Relaxed surfaces of CoGeSe (P21/c)

Miller indices refer to the conventional cell with roughly a = 5.9 Å, b = 5.8 Å, c = 5.9 Å, beta = 115.0°. A slab's termination, or an adsorbate's site, needn't be the most stable one. Unless it was free, the lattice is the bulk crystal's, which may come from another functional.

A (100) slab (8 Co, 8 Ge and 8 Se atoms), relaxed in r2SCAN+rVV10:
24
Lattice="5.8805 0 0 0 5.994 0 0 0 22.9674" pbc="T T F"
Se 3.663 1.511 6.998
Se 5.157 4.508 6.998
Co 5.792 2.369 7.676
Co 3.029 5.366 7.676
Ge 0.867 0.235 7.959
Ge 2.073 3.232 7.959
Ge 3.813 0.12 9.661
Ge 5.008 3.117 9.661
Co 0.019 1.011 10.07
Co 2.921 4.008 10.07
Se 2.198 1.796 10.637
Se 0.742 4.793 10.637
Se 5.138 1.201 12.331
Se 3.682 4.198 12.331
Co 2.959 1.986 12.897
Co 5.862 4.983 12.897
Ge 0.873 2.877 13.307
Ge 2.067 5.874 13.307
Ge 3.807 2.762 15.009
Ge 5.014 5.759 15.009
Co 2.851 0.628 15.291
Co 0.089 3.625 15.291
Se 0.723 1.486 15.969
Se 2.217 4.483 15.969

A (001) slab (8 Co, 8 Ge and 8 Se atoms), relaxed in r2SCAN+rVV10:
24
Lattice="5.8805 0 0 0 5.9454 0 0 0 23.2721" pbc="T T F"
Se 0.707 1.435 7.102
Ge 1.963 4.446 7.408
Co 2.816 0.559 7.713
Co 5.871 3.472 7.864
Ge 4.962 5.639 7.962
Se 3.661 2.697 8.076
Se 2.195 0.043 9.827
Ge 0.865 2.949 9.876
Co 0.02 5.108 10.132
Co 2.946 2.145 10.461
Ge 3.841 4.281 10.715
Se 5.142 1.278 10.871
Se 0.739 4.667 12.402
Ge 2.04 1.664 12.557
Co 2.934 3.8 12.811
Co 5.861 0.837 13.14
Ge 5.016 2.996 13.396
Se 3.685 5.903 13.445
Se 2.219 3.248 15.196
Ge 0.918 0.307 15.31
Co 0.009 2.473 15.408
Co 3.064 5.386 15.559
Ge 3.918 1.499 15.864
Se 5.173 4.511 16.17
